Relaxed point defects in Mn2CoSi (F-43m)

Each is one defect in a periodic cell, named by the atoms that it adds and removes. Nearby atoms may have rearranged, and its site needn't be the most stable one. Unless it was free, the lattice is the bulk crystal's, which may come from another functional.

One Mn vacancy (Co16Mn31Si16, net moment 47 μB), relaxed in r2SCAN:
63
Lattice="-5.6372 5.6372 -5.6372 5.6372 5.6372 -5.6372 5.6372 -5.6372 -5.6372" pbc="T T T"
Si 4.228 4.228 -12.692
Mn 2.813 2.813 -11.292
Co 5.637 2.819 -11.274
Co 2.819 5.637 -11.274
Mn 1.311 1.311 -9.964
Si 4.219 1.41 -9.865
Mn 7.041 1.423 -9.852
Si 1.41 4.219 -9.865
Mn 4.215 4.215 -9.871
Mn 1.423 7.041 -9.852
Mn 2.813 -0.018 -8.461
Co 5.637 0 -8.456
Mn 8.461 0.018 -8.461
Mn -0.018 2.813 -8.461
Co 2.801 2.801 -8.473
Mn 5.62 2.824 -8.451
Co 0 5.637 -8.456
Mn 2.824 5.62 -8.451
Mn 0.018 8.461 -8.461
Co 0 0 -8.403
Mn 7.06 -1.403 -7.06
Si 1.41 1.41 -7.055
Mn 4.215 1.403 -7.06
Mn 1.403 4.215 -7.06
Mn -1.403 7.06 -7.06
Mn 1.423 -1.423 -7.041
Si 4.228 -1.418 -7.047
Mn -1.423 1.423 -7.041
Si 7.047 1.418 -7.047
Si -1.418 4.228 -7.047
Si 4.267 4.267 -7.007
Si 1.418 7.047 -7.047
Mn 2.824 2.824 -5.655
Mn 2.824 -2.824 -5.62
Co 5.637 -2.766 -5.637
Mn 0 0 -5.637
Co 2.819 0 -5.637
Mn 5.637 0 -5.637
Mn -2.824 2.824 -5.62
Co 0 2.819 -5.637
Co 5.637 2.766 -5.637
Co -2.766 5.637 -5.637
Mn 0 5.637 -5.637
Co 2.766 5.637 -5.637
Si 4.267 -4.267 -4.267
Si -4.267 4.267 -4.267
Mn 4.327 4.327 -4.327
Si 1.41 -1.41 -4.219
Mn 4.215 -1.403 -4.215
Si -1.41 1.41 -4.219
Mn 1.423 1.423 -4.234
Si 4.228 1.418 -4.228
Mn -1.403 4.215 -4.215
Si 1.418 4.228 -4.228
Co 0 0 -2.872
Co 2.801 -2.801 -2.801
Mn 2.813 0.018 -2.813
Co -2.801 2.801 -2.801
Mn 0.018 2.813 -2.813
Co 2.836 2.836 -2.836
Si 1.37 1.37 -1.37
Mn 1.311 -1.311 -1.311
Mn -1.311 1.311 -1.311

One Co vacancy (Co15Mn32Si16, net moment 45 μB), relaxed in r2SCAN:
63
Lattice="-5.6372 5.6372 -5.6372 5.6372 5.6372 -5.6372 5.6372 -5.6372 -5.6372" pbc="T T T"
Mn 4.233 4.233 -15.494
Si 7.036 1.434 -12.673
Si 4.239 4.239 -12.708
Mn 7.041 4.219 -12.678
Si 1.434 7.036 -12.673
Mn 4.219 7.041 -12.678
Mn 0.018 0.018 -11.256
Co 2.809 0.015 -11.259
Co 0.015 2.809 -11.259
Mn 2.819 2.819 -11.312
Co 5.622 2.828 -11.259
Co 2.828 5.622 -11.259
Mn 5.619 5.619 -11.256
Si 4.257 1.381 -9.894
Mn 7.055 1.404 -9.871
Si 9.84 1.399 -9.876
Si 1.381 4.257 -9.894
Mn 1.404 7.055 -9.871
Si 1.399 9.84 -9.876
Si 7.036 -1.399 -9.84
Mn 1.518 1.518 -9.757
Mn 4.119 4.119 -9.757
Si -1.399 7.036 -9.84
Co 0.015 0.015 -8.465
Mn 2.819 -0.038 -8.456
Mn 8.456 0 -8.456
Mn -0.038 2.819 -8.456
Mn 5.675 2.819 -8.456
Co 5.622 5.622 -8.465
Mn 2.819 5.675 -8.456
Mn 0 8.456 -8.456
Co 5.622 0.015 -8.446
Co 0.015 5.622 -8.446
Mn 4.119 1.518 -7.155
Mn 1.518 4.119 -7.155
Mn 7.041 -1.404 -7.055
Mn -1.404 7.041 -7.055
Mn 4.233 -4.219 -7.041
Si 4.239 -1.434 -7.036
Si 1.381 1.381 -7.018
Mn -4.219 4.233 -7.041
Si -1.434 4.239 -7.036
Si 4.257 4.257 -7.018
Co 2.828 0.015 -5.652
Mn 5.619 0.018 -5.655
Co 0.015 2.828 -5.652
Co 5.622 2.809 -5.652
Mn 0.018 5.619 -5.655
Co 2.809 5.622 -5.652
Mn 2.819 -2.819 -5.637
Mn -2.819 2.819 -5.637
Mn 2.819 2.819 -5.599
Si 1.434 -1.399 -4.239
Mn 4.219 -1.404 -4.233
Si -1.399 1.434 -4.239
Mn 1.404 1.404 -4.219
Mn -1.404 4.219 -4.233
Co 2.819 -2.819 -2.819
Mn 2.819 0 -2.819
Co -2.819 2.819 -2.819
Mn 0 2.819 -2.819
Co 2.819 2.819 -2.819
Si 1.399 1.399 -1.434

One Si vacancy (Co16Mn32Si15, net moment 40 μB), relaxed in r2SCAN:
63
Lattice="-5.6372 5.6372 -5.6372 5.6372 5.6372 -5.6372 5.6372 -5.6372 -5.6372" pbc="T T T"
Co 5.624 5.624 -14.1
Co 2.824 2.824 -14.044
Si 7.031 1.413 -12.664
Si 4.23 4.23 -12.694
Mn 7.034 4.223 -12.695
Si 1.413 7.03 -12.664
Mn 4.223 7.034 -12.695
Mn 0.025 0.025 -11.254
Mn 5.634 -0.004 -11.255
Mn 2.82 2.819 -11.28
Co 5.627 2.828 -11.272
Mn -0.003 5.634 -11.255
Co 2.829 5.627 -11.272
Co 8.403 0.095 -11.22
Co 0.095 8.402 -11.22
Mn 4.223 -1.397 -9.852
Mn 1.384 1.384 -9.883
Si 4.209 1.393 -9.868
Mn -1.397 4.223 -9.852
Si 1.393 4.209 -9.868
Mn 7.021 1.428 -9.839
Si 9.847 1.413 -9.848
Mn 4.237 4.237 -9.82
Mn 1.428 7.021 -9.839
Si 1.413 9.846 -9.848
Mn 5.648 -2.797 -8.465
Mn 2.8 -0.003 -8.451
Mn 8.437 -0.004 -8.452
Mn -0.003 2.8 -8.451
Co 2.765 2.765 -8.55
Mn 5.662 2.799 -8.48
Mn -2.796 5.647 -8.465
Mn 2.799 5.662 -8.48
Mn -0.003 8.437 -8.452
Co 2.829 -2.82 -8.445
Co 5.624 0.008 -8.442
Co -2.82 2.828 -8.445
Co 0.008 5.624 -8.442
Mn 7.003 4.237 -7.055
Mn 4.237 7.002 -7.055
Si 4.23 -1.398 -7.048
Mn 7.034 -1.397 -7.041
Si 1.474 1.473 -7.002
Mn 4.146 1.5 -6.963
Mn 1.5 4.145 -6.963
Si -1.398 4.23 -7.048
Mn -1.397 7.034 -7.041
Mn 4.122 4.122 -6.94
Mn 0.011 0.01 -5.658
Mn 2.82 -2.812 -5.637
Co 5.627 -2.82 -5.646
Co 2.824 -0.049 -5.642
Mn -2.812 2.819 -5.637
Co -0.048 2.824 -5.642
Co -2.82 5.627 -5.646
Mn 1.511 1.511 -4.328
Si 4.184 1.473 -4.291
Mn 4.146 4.145 -4.318
Si 1.474 4.184 -4.291
Si 1.426 -1.387 -4.243
Si -1.386 1.425 -4.243
Co 0.054 0.053 -2.871
Si 1.426 1.425 -1.431
